Relaxed structures: Fd-3m Ti2C(100) on Fm-3m Au(100)

2 cells of Ti2C(100) on 9 of Au(100), with [010] along [011]; the film is strained by +1.3% and +1.3% in the plane and −1.8% along its normal. The learned potential PET-MAD placed the film on the substrate, for up to three pairs of terminations. DFT then relaxed up to 6 Å on each side of the interface, with the rest of the substrate held and the rest of the film rigid, and the same atoms of each slab alone.

The interface (54 Au, 24 C and 48 Ti atoms), relaxed in r2SCAN+rVV10:
126
Lattice="8.722 0 0 0 8.722 0 0 0 38.4" pbc="T T F"
Au 1.456 1.448 7.671
Au 4.364 1.448 7.671
Au 7.271 1.448 7.671
Au 1.456 4.355 7.671
Au 4.364 4.355 7.671
Au 7.271 4.355 7.671
Au 1.456 7.262 7.671
Au 4.364 7.262 7.671
Au 7.271 7.262 7.671
Au 0.001 2.9 9.708
Au 2.908 2.9 9.708
Au 5.816 2.9 9.708
Au 0.001 5.807 9.708
Au 2.908 5.807 9.708
Au 5.816 5.807 9.708
Au 0.001 8.715 9.708
Au 2.908 8.715 9.708
Au 5.816 8.715 9.708
Au 1.46 1.457 11.776
Au 4.368 1.457 11.776
Au 7.275 1.457 11.776
Au 1.46 4.364 11.776
Au 4.368 4.364 11.776
Au 7.275 4.364 11.776
Au 1.46 7.271 11.776
Au 4.368 7.271 11.776
Au 7.275 7.271 11.776
Au 0.016 0.011 13.788
Au 2.917 0.004 13.81
Au 5.818 0.004 13.806
Au 0.008 2.911 13.809
Au 2.922 2.918 13.827
Au 5.823 2.887 13.825
Au 0.009 5.814 13.805
Au 2.892 5.821 13.826
Au 5.818 5.814 13.846
Au 1.445 1.438 15.753
Au 4.342 4.338 15.828
Au 7.3 4.267 15.832
Au 4.275 7.297 15.836
Au 7.354 7.344 15.788
Au 4.474 1.441 15.928
Au 1.444 4.468 15.923
Au 7.258 1.43 15.956
Au 1.44 7.253 15.96
Au 5.871 5.861 17.542
Au 2.904 2.903 17.703
Au 2.888 0.029 17.846
Au 0.032 2.878 17.84
Au 8.678 5.885 17.979
Au 5.896 8.666 17.977
Au 0.114 0.106 18.062
Au 5.778 3.238 18.548
Au 3.252 5.766 18.548
Ti 1.431 1.415 20.19
Ti 7.94 3.611 20.24
Ti 5.753 5.737 20.212
C 7.905 5.671 20.177
Ti 7.783 7.766 20.22
Ti 3.628 7.924 20.242
C 5.688 7.888 20.178
C 3.533 1.29 20.265
Ti 5.579 1.28 20.332
Ti 3.449 3.431 20.27
C 1.307 3.516 20.266
Ti 1.296 5.562 20.332
C 1.326 1.309 22.311
C 5.697 5.68 22.32
Ti 7.804 5.745 22.313
Ti 5.762 7.786 22.314
C 7.87 7.853 22.327
Ti 7.942 1.242 22.367
Ti 3.43 1.386 22.366
Ti 1.403 3.412 22.367
C 3.507 3.49 22.361
Ti 5.623 3.566 22.373
Ti 3.584 5.606 22.373
Ti 1.26 7.924 22.367
Ti 1.261 1.243 24.426
C 7.875 1.31 24.45
Ti 3.587 3.569 24.443
Ti 5.626 5.608 24.423
Ti 7.941 7.924 24.429
Ti 5.769 1.389 24.466
Ti 7.798 3.42 24.47
C 5.694 3.499 24.453
C 3.517 5.676 24.453
Ti 1.406 5.751 24.466
Ti 3.437 7.78 24.47
C 1.327 7.858 24.45
Ti 3.584 1.241 26.536
Ti 7.801 1.387 26.548
Ti 5.764 3.423 26.549
Ti 1.26 3.568 26.536
Ti 7.946 5.602 26.536
Ti 3.44 5.748 26.548
Ti 1.403 7.784 26.549
Ti 5.621 7.929 26.536
C 5.697 1.316 26.554
C 7.873 3.491 26.555
C 1.336 5.677 26.554
C 3.512 7.852 26.555
Ti 5.615 1.237 28.636
C 3.504 1.321 28.616
Ti 1.397 1.381 28.577
Ti 3.448 3.431 28.578
C 1.341 3.486 28.616
Ti 7.949 3.571 28.636
Ti 1.254 5.598 28.636
Ti 5.758 5.742 28.577
C 7.865 5.682 28.616
C 5.702 7.847 28.616
Ti 7.809 7.792 28.578
Ti 3.588 7.932 28.636
Ti 7.963 1.225 30.506
Ti 5.605 3.585 30.506
Ti 3.602 5.586 30.506
Ti 1.244 7.946 30.506
Ti 3.427 1.399 30.661
Ti 1.417 3.41 30.661
Ti 7.788 5.76 30.661
Ti 5.778 7.771 30.661
C 1.327 1.307 30.781
C 3.518 3.499 30.781
C 5.688 5.668 30.781
C 7.879 7.86 30.781

The strained slab of Fd-3m Ti2C(100) alone (24 C and 48 Ti atoms), relaxed in r2SCAN+rVV10:
72
Lattice="8.722 0 0 0 8.722 0 0 0 24" pbc="T T F"
C 3.524 1.297 6.647
C 1.318 3.503 6.647
C 7.885 5.658 6.647
C 5.679 7.864 6.647
Ti 1.417 1.396 6.79
Ti 3.425 3.404 6.79
Ti 5.778 5.757 6.79
Ti 7.787 7.765 6.79
Ti 5.59 1.209 6.886
Ti 7.974 3.592 6.886
Ti 1.229 5.57 6.886
Ti 3.613 7.953 6.886
Ti 7.949 1.233 8.836
C 1.341 1.32 8.844
Ti 3.453 1.369 8.819
Ti 1.39 3.432 8.819
C 3.501 3.48 8.844
Ti 5.615 3.567 8.837
Ti 3.588 5.594 8.837
C 5.702 5.681 8.844
Ti 7.814 5.729 8.819
Ti 5.751 7.793 8.819
C 7.862 7.841 8.844
Ti 1.254 7.928 8.837
Ti 1.258 1.237 10.925
C 7.874 1.308 10.933
Ti 5.77 1.389 10.95
Ti 7.794 3.412 10.95
C 5.69 3.492 10.934
Ti 3.584 3.563 10.924
Ti 5.619 5.598 10.925
Ti 1.409 5.75 10.95
C 3.513 5.669 10.933
Ti 3.433 7.773 10.95
C 1.329 7.853 10.934
Ti 7.946 7.924 10.924
Ti 3.583 1.236 13.02
C 5.696 1.312 13.039
Ti 7.8 1.383 13.032
Ti 5.763 3.418 13.033
C 7.872 3.486 13.039
Ti 1.259 3.563 13.02
Ti 7.944 5.597 13.02
C 1.335 5.673 13.039
Ti 3.439 5.744 13.032
Ti 1.402 7.779 13.033
C 3.511 7.847 13.039
Ti 5.62 7.924 13.02
Ti 5.614 1.232 15.12
C 3.503 1.317 15.1
Ti 1.396 1.376 15.061
Ti 3.446 3.427 15.062
C 1.34 3.482 15.101
Ti 7.948 3.567 15.121
Ti 1.253 5.593 15.12
Ti 5.757 5.737 15.061
C 7.864 5.678 15.1
C 5.701 7.843 15.101
Ti 7.807 7.788 15.062
Ti 3.587 7.928 15.121
Ti 7.962 1.22 16.99
Ti 5.604 3.58 16.99
Ti 3.6 5.581 16.99
Ti 1.243 7.941 16.99
Ti 3.426 1.394 17.145
Ti 1.415 3.405 17.146
Ti 7.787 5.755 17.145
Ti 5.777 7.766 17.146
C 1.326 1.303 17.265
C 3.517 3.494 17.265
C 5.687 5.664 17.265
C 7.878 7.855 17.265
